Relaxed surfaces of Cs2Si2Te5 (P213)

Miller indices refer to the conventional cell with roughly a = 14.4 Å. A slab's termination, or an adsorbate's site, needn't be the most stable one. Unless it was free, the lattice is the bulk crystal's, which may come from another functional.

A (111) slab (32 Cs, 32 Si and 80 Te atoms), relaxed in r2SCAN+rVV10 with the first 72 atoms held:
144
Lattice="20.4568 0 0 10.2284 17.7162 0 0 0 33.3634" pbc="T T F"
Te 19.934 3.135 12.536
Te 28.232 15.696 12.536
Te 13.204 16.601 12.536
Te 17.796 6.704 12.726
Te 26.21 12.06 12.726
Te 17.365 16.668 12.726
Cs 14.054 3.396 13.294
Cs 6.142 3.847 13.294
Si 22.014 4.373 13.331
Cs 10.489 10.474 13.294
Si 13.236 14.181 13.331
Si 26.12 16.879 13.331
Te 10.112 3.503 13.579
Te 12.367 7.006 13.579
Te 8.206 7.207 13.579
Si 19.908 7.847 13.576
Si 24.164 13.317 13.576
Si 17.299 14.268 13.576
Cs 24.685 8.347 13.745
Cs 15.343 9.881 13.745
Cs 21.343 17.205 13.745
Si 10.228 5.905 14.411
Te 16.658 0.956 14.755
Te 2.727 2.812 14.755
Te 19.141 9.788 14.792
Te 22.866 11.683 14.792
Te 11.3 13.948 14.755
Te 19.363 13.961 14.792
Te 21.381 6.277 14.917
Te 15.203 13.777 14.917
Te 24.787 15.378 14.917
Cs 0 0 15.192
Cs 18.227 4.317 15.901
Cs 28.061 13.626 15.901
Cs 15.082 17.489 15.901
Te 12.933 1.588 16.541
Te 5.137 5.722 16.541
Te 12.615 10.407 16.541
Te 10.228 5.905 16.822
Te 15.865 8.422 17.586
Cs 21.745 9.224 17.579
Te 25.687 9.528 17.586
Cs 17.572 11.989 17.579
Cs 22.053 14.22 17.579
Te 19.818 17.482 17.586
Cs 7.738 3.281 18.004
Cs 13.746 5.061 18.004
Cs 9.201 9.374 18.004
Si 11.636 0.986 18.488
Te 20.597 2.404 18.474
Si 5.264 7.146 18.488
Si 13.785 9.584 18.488
Te 12.24 16.393 18.474
Te 28.533 16.635 18.474
Te 4.043 2.308 18.69
Te 16.437 2.347 18.69
Te 10.206 13.061 18.69
Te 19.264 6.594 18.769
Te 25.571 13.387 18.769
Te 16.535 15.452 18.769
Si 2.106 1.043 19.384
Si 18.501 1.303 19.384
Si 10.078 15.371 19.384
Si 17.296 7.731 19.573
Si 25.571 11.113 19.573
Si 18.504 16.589 19.573
Te 23.559 6.63 19.754
Te 14.419 11.715 19.754
Te 23.393 17.088 19.754
Te 11.012 2.938 19.983
Te 7.266 6.71 19.983
Te 12.407 8.068 19.983
Cs 14.119 1.788 8.238
Cs 4.717 4.595 8.238
Te 22.962 7.721 8.17
Cs 11.849 11.333 8.238
Te 15.662 11.686 8.17
Te 22.746 16.025 8.17
Te 19.911 5.569 9.249
Te 26.135 14.459 9.249
Te 15.324 15.404 9.249
Cs 17.78 8.786 9.484
Cs 24.414 11.005 9.484
Cs 19.176 15.641 9.484
Te 8.177 4.66 10.144
Te 12.333 4.752 10.144
Te 10.175 8.305 10.144
Te 10.685 1.305 10.223
Si 21.864 6.879 10.159
Te 6.016 7.81 10.223
Te 13.984 8.601 10.223
Si 15.482 13.058 10.159
Si 24.024 15.496 10.159
Te 5.36 1.52 10.367
Te 16.461 3.882 10.367
Te 8.865 12.314 10.367
Si 10.278 3.56 11.016
Si 8.172 7.035 11.016
Si 12.235 7.121 11.016
Si 18.529 4.778 11.21
Si 27.512 13.657 11.21
Si 15.33 16.997 11.21
Te 23.438 5.355 11.498
Te 13.375 12.456 11.498
Te 24.557 17.621 11.498
Te 21.196 8.847 11.611
Te 17.52 12.652 11.611
Te 22.654 13.933 11.611
Te 17.986 9.81 20.894
Te 23.425 10.671 20.894
Te 19.96 14.951 20.894
Te 7.603 0.795 21.092
Te 15.967 6.188 21.092
Te 7.115 10.734 21.092
Cs 20.667 4.522 21.609
Cs 14.04 15.273 21.609
Cs 26.664 15.637 21.609
Si 23.474 8.249 21.712
Si 15.864 10.979 21.712
Si 22.033 16.205 21.712
Te 2.128 1.095 21.938
Te 18.444 1.295 21.938
Te 10.113 15.326 21.938
Si 9.692 1.982 21.958
Cs 14.372 2.542 22.01
Cs 5.244 3.998 22.01
Si 13.894 7.402 21.958
Si 7.099 8.332 21.958
Cs 11.069 11.176 22.01
Si 0 0 22.847
Cs 20.457 11.811 23.001
Te 21.504 8.022 23.157
Te 16.652 12.798 23.157
Te 23.214 14.612 23.157
Te 11.175 0.384 23.285
Te 4.974 7.846 23.285
Te 14.536 9.486 23.285
Te 8.895 3.726 23.381
Te 12.782 5.84 23.381
Te 9.008 8.149 23.381
Cs 17.772 7.67 24.075
Cs 25.385 11.556 24.075
Cs 18.213 16.206 24.075
Te 0 0 25.221

A (110) slab (16 Cs, 16 Si and 40 Te atoms), relaxed in r2SCAN+rVV10 with the first 30 atoms held:
72
Lattice="14.4652 0 0 0 20.4568 0 0 0 29.5347" pbc="T T F"
Cs 2.766 6.71 12.471
Te 5.057 17.355 12.994
Cs 11.475 0 13.096
Te 5.256 13.191 13.134
Te 13.551 7.524 13.282
Cs 1.313 12.719 13.498
Si 7.515 17.449 13.618
Si 7.727 13.386 13.768
Cs 11.699 15.603 13.806
Te 9.408 5.898 14.222
Te 5.433 4.476 14.349
Si 6.951 6.522 14.316
Te 0.868 20.317 14.389
Te 0.946 4.02 14.597
Te 0.914 16.414 14.62
Te 8.179 11.322 14.938
Te 8.147 19.385 14.915
Te 8.101 15.483 15.146
Si 14.183 8.821 15.218
Te 12.666 10.867 15.186
Te 2.175 9.445 15.313
Cs 4.466 20.196 15.728
Si 0.494 1.956 15.767
Si 0.282 18.351 15.917
Cs 8.545 2.624 16.036
Te 6.318 7.819 16.253
Te 12.488 2.152 16.4
Cs 4.243 15.343 16.439
Te 12.29 18.445 16.541
Cs 9.999 8.632 17.064
Te 6.149 7.979 8.325
Te 10.148 15.397 8.352
Te 6.245 15.359 9.569
Cs 6.197 11.482 9.763
Cs 6.33 19.405 9.866
Te 9.206 5.943 10.024
Te 5.248 4.577 10.158
Si 6.765 6.632 10.213
Si 8.7 15.369 10.224
Te 2.526 15.05 10.771
Cs 0.97 2.499 11.178
Si 4.761 15.19 11.631
Te 9.101 17.466 11.635
Te 9.199 13.341 11.7
Si 9.698 4.517 12.047
Te 8.249 2.429 12.129
Te 4.389 1.215 12.19
Si 5.825 3.187 12.181
Te 11.982 3.733 12.155
Cs 10.202 9.22 12.215
Te 6.391 8.005 12.317
Te 13.623 7.338 17.218
Cs 2.969 6.123 17.319
Te 11.622 14.127 17.344
Te 4.749 11.609 17.379
Si 13.057 12.156 17.354
Te 1.016 12.914 17.406
Si 2.465 10.826 17.488
Te 1.967 2.001 17.834
Si 11.993 0.153 17.903
Te 1.868 18.334 17.899
Cs 8.202 12.844 18.356
Te 9.758 0.293 18.764
Si 13.998 8.711 19.322
Si 1.468 20.431 19.311
Te 12.48 10.765 19.376
Te 1.973 9.399 19.511
Cs 13.563 16.395 19.669
Cs 13.43 3.861 19.772
Te 13.478 20.441 19.965
Te 13.381 7.363 21.21
Te 2.915 20.402 21.183

A (111) slab (32 Cs, 32 Si and 80 Te atoms), relaxed in r2SCAN+rVV10 with the first 60 atoms held:
144
Lattice="20.4568 0 0 10.2284 17.7162 0 0 0 32.3739" pbc="T T F"
Te 19.934 3.135 13.177
Te 28.232 15.696 13.177
Te 13.204 16.601 13.177
Te 17.796 6.704 13.367
Te 26.21 12.06 13.367
Te 17.365 16.668 13.367
Cs 14.054 3.396 13.935
Cs 6.142 3.847 13.935
Cs 10.489 10.474 13.935
Si 22.014 4.373 13.971
Si 13.236 14.181 13.971
Si 26.12 16.879 13.971
Te 10.112 3.503 14.22
Te 12.367 7.006 14.22
Te 8.206 7.207 14.22
Si 19.908 7.847 14.217
Si 24.164 13.317 14.217
Si 17.299 14.268 14.217
Cs 24.685 8.347 14.386
Cs 15.343 9.881 14.386
Cs 21.343 17.205 14.386
Si 10.228 5.905 15.051
Te 16.658 0.956 15.396
Te 2.727 2.812 15.396
Te 19.141 9.788 15.433
Te 22.866 11.683 15.433
Te 11.3 13.948 15.396
Te 19.363 13.961 15.433
Te 21.381 6.277 15.558
Te 15.203 13.777 15.558
Te 24.787 15.378 15.558
Cs 0 0 15.832
Cs 18.227 4.317 16.541
Cs 28.061 13.626 16.541
Cs 15.082 17.489 16.541
Te 12.933 1.588 17.182
Te 5.137 5.722 17.182
Te 12.615 10.407 17.182
Te 10.228 5.905 17.463
Te 15.865 8.422 18.226
Cs 21.745 9.224 18.22
Te 25.687 9.528 18.226
Cs 17.572 11.989 18.22
Cs 22.053 14.22 18.22
Te 19.818 17.482 18.226
Cs 7.738 3.281 18.645
Cs 13.746 5.061 18.645
Cs 9.201 9.374 18.645
Si 11.636 0.986 19.129
Te 20.597 2.404 19.115
Si 5.264 7.146 19.129
Si 13.785 9.584 19.129
Te 12.24 16.393 19.115
Te 28.533 16.635 19.115
Te 4.043 2.308 19.33
Te 16.437 2.347 19.33
Te 10.206 13.061 19.33
Te 19.264 6.594 19.41
Te 25.571 13.387 19.41
Te 16.535 15.452 19.41
Cs 7.82 1.659 8.506
Cs 15.11 5.943 8.506
Cs 7.755 10.114 8.506
Te 23.081 7.452 8.729
Te 15.37 11.717 8.729
Te 22.92 16.263 8.729
Te 20.457 11.811 8.867
Te 19.831 5.68 9.871
Te 26.079 14.334 9.871
Te 15.46 15.418 9.871
Cs 17.347 0.144 10.014
Cs 1.68 2.622 10.014
Cs 11.659 14.951 10.014
Cs 18.092 9.381 10.156
Cs 23.744 10.978 10.156
Cs 19.535 15.074 10.156
Si 21.908 6.908 10.749
Si 15.485 13.006 10.749
Si 23.977 15.519 10.749
Te 8.132 4.741 10.773
Te 12.285 4.672 10.773
Te 10.268 8.303 10.773
Te 10.549 1.27 10.893
Te 6.054 7.946 10.893
Te 14.083 8.501 10.893
Te 5.098 1.549 11.002
Te 16.566 3.641 11.002
Te 9.021 12.526 11.002
Si 10.178 3.545 11.676
Si 12.298 7.042 11.676
Si 8.209 7.129 11.676
Si 18.532 4.804 11.858
Si 27.487 13.647 11.858
Si 15.351 16.981 11.858
Te 23.419 5.32 12.083
Te 13.355 12.491 12.083
Te 24.597 17.621 12.083
Te 21.222 8.834 12.25
Te 17.497 12.637 12.25
Te 22.652 13.961 12.25
Si 2.097 1.057 20.055
Si 18.493 1.287 20.055
Si 10.095 15.371 20.055
Si 17.28 7.712 20.232
Si 25.595 11.109 20.232
Si 18.496 16.611 20.232
Te 23.584 6.651 20.431
Te 14.425 11.682 20.431
Te 23.362 17.099 20.431
Te 11.022 2.972 20.575
Te 7.291 6.685 20.575
Te 12.372 8.06 20.575
Te 18.001 9.751 21.538
Te 23.468 10.713 21.538
Te 19.901 14.967 21.538
Te 7.568 0.859 21.681
Te 15.929 6.125 21.681
Te 7.188 10.732 21.681
Cs 20.257 4.611 22.412
Si 23.555 8.312 22.362
Si 15.877 10.877 22.362
Cs 26.792 15.238 22.412
Cs 14.321 15.584 22.412
Si 21.938 16.244 22.362
Si 9.681 1.998 22.533
Si 13.886 7.386 22.533
Si 7.118 8.333 22.533
Te 2.046 1.198 22.581
Te 18.396 1.173 22.581
Te 10.243 15.345 22.581
Cs 14.349 2.454 22.722
Cs 5.179 4.062 22.722
Cs 11.157 11.2 22.722
Si 0 0 23.686
Te 21.535 8.007 23.655
Te 16.624 12.778 23.655
Te 23.212 14.647 23.655
Te 8.996 3.975 23.753
Te 12.516 5.803 23.753
Te 9.173 7.937 23.753
Te 11.071 0.418 23.926
Te 5.055 7.919 23.926
Te 14.559 9.379 23.926
Cs 20.457 11.811 24.001

A (100) slab (16 Cs, 16 Si and 40 Te atoms), relaxed in r2SCAN+rVV10 with the first 40 atoms held:
72
Lattice="14.4652 0 0 0 14.4652 0 0 0 33.1552" pbc="T T F"
Si 14.183 4.748 12.467
Si 2.484 7.727 12.679
Si 9.717 13.971 13.243
Si 6.951 2.484 13.455
Te 9.408 1.977 13.83
Te 6.318 4.771 13.907
Cs 9.999 5.92 13.906
Te 12.004 13.519 13.875
Te 12.502 9.032 14.022
Cs 0.945 11.699 14.274
Si 5.852 13.084 14.342
Te 8.293 12.502 14.76
Te 5.433 1.06 14.925
Te 13.597 5.057 14.938
Te 1.977 8.101 15.136
Te 0.946 0.914 15.423
Si 13.971 7.515 15.446
Cs 5.92 8.177 15.728
Te 4.46 11.692 15.734
Cs 2.99 4.243 15.951
Cs 11.475 11.475 17.204
Cs 8.545 0.945 17.428
Te 10.006 4.46 17.421
Si 0.494 0.282 17.709
Te 13.519 8.147 17.733
Te 12.488 0.868 18.019
Te 9.032 8.293 18.23
Te 0.868 12.29 18.217
Te 6.172 5.269 18.395
Si 8.613 5.852 18.813
Cs 13.521 4.466 18.881
Te 1.964 1.799 19.134
Te 8.147 12.004 19.248
Cs 4.466 13.152 19.249
Te 2.461 6.286 19.28
Te 5.057 9.21 19.326
Si 7.515 9.717 19.7
Si 4.748 6.738 19.912
Si 11.981 0.494 20.476
Si 0.282 11.981 20.688
Te 6.267 13.61 8.184
Cs 7.457 10.185 10.088
Cs 10.225 2.927 10.179
Te 11.448 9.78 10.214
Cs 13.177 13.051 10.365
Si 6.754 14.204 10.447
Te 9.218 13.583 10.793
Te 6.429 2.206 10.968
Te 12.646 6.115 11
Te 0.994 9.163 11.137
Si 13.033 8.554 11.579
Te 5.257 12.735 11.898
Te 13.626 2.423 11.955
Te 2.152 5.28 12.039
Cs 2.869 1.481 12.108
Te 4.742 8.357 12.134
Te 9.724 1.124 21.021
Cs 11.596 8.714 21.047
Te 12.313 12.513 21.117
Te 0.84 9.656 21.2
Te 9.208 5.502 21.257
Si 1.432 1.322 21.576
Te 13.471 1.931 22.018
Te 8.036 9.438 22.188
Te 1.819 13.348 22.155
Te 5.247 6.35 22.362
Si 7.711 6.972 22.708
Cs 1.288 5.818 22.791
Te 3.017 2.548 22.941
Cs 4.24 10.16 22.976
Cs 7.008 2.952 23.067
Te 8.198 6.377 24.971

A (201) slab (32 Cs, 32 Si and 80 Te atoms), relaxed in r2SCAN+rVV10 with the first 94 atoms held:
144
Lattice="14.4652 0 0 0 32.3451 0 0 0 33.5245" pbc="T T F"
Si 7.515 2.443 12.58
Te 13.597 13.343 12.706
Te 9.21 22.838 12.811
Si 6.738 23.5 12.797
Si 0.494 7.832 13.049
Cs 8.545 8.551 13.093
Te 8.147 4.691 13.198
Cs 2.99 12.161 13.248
Cs 11.699 0.752 13.342
Te 5.269 21.507 13.392
Te 5.256 30.596 13.468
Te 12.488 8.218 13.588
Cs 4.466 5.717 13.713
Te 12.502 17.308 13.664
Cs 10.222 26.653 13.808
Te 0.914 1.778 13.857
Cs 1.313 30.263 13.962
Si 7.727 30.982 14.007
Te 1.977 15.977 14.244
Si 13.971 15.314 14.259
Te 6.364 25.471 14.35
Si 0.282 4.026 14.476
Te 8.101 1.061 14.651
Te 10.006 11.698 14.659
Cs 5.92 15.78 14.807
Cs 2.766 24.238 14.887
Te 12.29 4.312 15.038
Te 1.964 8.552 15.001
Cs 0.945 19.58 15.082
Si 9.717 22.073 15.176
Te 13.551 25.266 15.399
Te 12.004 21.386 15.54
Si 11.981 6.785 15.618
Si 5.852 20.789 15.763
Te 8.179 29.394 15.769
Cs 4.243 1.337 15.922
Te 6.172 11.986 15.892
Te 8.293 20.081 15.876
Cs 13.521 11.051 15.968
Te 12.666 29.04 16.149
Te 1.799 4.642 16.427
Te 9.694 6.906 16.386
Te 4.46 18.921 16.385
Si 8.613 12.32 16.527
Te 13.519 14.856 16.587
Si 6.951 24.643 16.698
Te 2.175 27.731 16.719
Te 9.408 24.021 16.806
Si 14.183 27.109 16.826
Te 6.286 4.551 16.938
Si 1.381 7.087 16.998
Te 11.692 0.486 17.139
Te 2.461 12.501 17.139
Te 9.032 14.765 17.097
Te 5.433 22.712 17.375
Te 13.405 7.421 17.632
Cs 6.288 8.356 17.556
Cs 11.475 18.07 17.603
Te 1.06 31.671 17.648
Te 0.946 22.359 17.755
Si 13.084 30.963 17.762
Si 4.748 12.622 17.906
Te 4.771 30.366 17.985
Te 6.318 26.486 18.125
Si 2.484 29.679 18.348
Cs 8.177 32.172 18.442
Te 9.196 10.855 18.523
Te 5.057 15.095 18.487
Cs 9.999 27.514 18.637
Cs 13.152 3.627 18.717
Te 2.773 7.709 18.865
Te 0.868 18.346 18.873
Si 7.515 15.381 19.049
Te 13.597 26.281 19.175
Te 9.21 3.431 19.28
Si 6.738 4.093 19.266
Si 0.494 20.77 19.518
Cs 8.545 21.489 19.562
Te 8.147 17.629 19.667
Cs 2.99 25.099 19.717
Cs 11.699 13.69 19.811
Te 5.269 2.1 19.861
Te 5.256 11.189 19.937
Te 12.488 21.157 20.057
Te 12.502 30.246 20.133
Cs 4.466 18.655 20.182
Cs 10.222 7.246 20.277
Te 0.914 14.716 20.326
Cs 1.313 10.856 20.431
Si 7.727 11.575 20.476
Si 13.971 28.252 20.728
Te 1.977 28.915 20.713
Te 6.364 6.064 20.819
Si 0.282 16.964 20.945
Te 10.183 31.037 8.348
Te 13.364 12.314 8.988
Te 6.239 31.543 9.409
Te 12.732 16.131 9.643
Si 8.685 31.743 10.039
Te 2.13 14.758 10.216
Si 14.136 14.14 10.329
Te 6.216 24.049 10.513
Te 11.549 19.759 10.642
Te 9.065 1.846 10.668
Cs 7.591 19.905 10.737
Cs 6.226 27.987 10.728
Te 2.528 31.581 10.696
Cs 11.565 4.88 11.237
Cs 10.279 13.741 11.165
Te 1.068 18.762 11.183
Te 1.066 9.322 11.271
Si 13.1 17.998 11.289
Si 4.775 32.048 11.415
Te 4.803 17.286 11.586
Si 2.451 16.698 11.824
Te 5.057 2.185 12.042
Te 9.202 30.278 12.076
Cs 13.198 22.603 12.191
Te 0.854 5.406 12.418
Te 8.086 14.001 21.107
Cs 5.966 29.15 21.333
Te 1.97 21.474 21.448
Te 12.29 17.222 21.483
Si 9.683 2.709 21.7
Te 12.035 2.121 21.939
Si 12.007 19.705 22.11
Si 5.867 1.409 22.235
Te 8.3 0.645 22.342
Te 8.298 10.085 22.253
Cs 4.333 14.527 22.287
Cs 3.047 5.666 22.36
Te 9.76 20.171 22.829
Cs 13.458 23.765 22.796
Cs 0.359 31.847 22.788
Te 1.832 17.561 22.856
Te 4.316 31.994 22.883
Te 13.448 27.703 23.011
Si 6.904 5.267 23.196
Te 9.362 4.649 23.309
Si 1.452 20.009 23.486
Te 5.5 3.277 23.882
Te 13.472 20.209 24.115
Te 6.131 7.093 24.537
Te 2.95 20.715 25.177
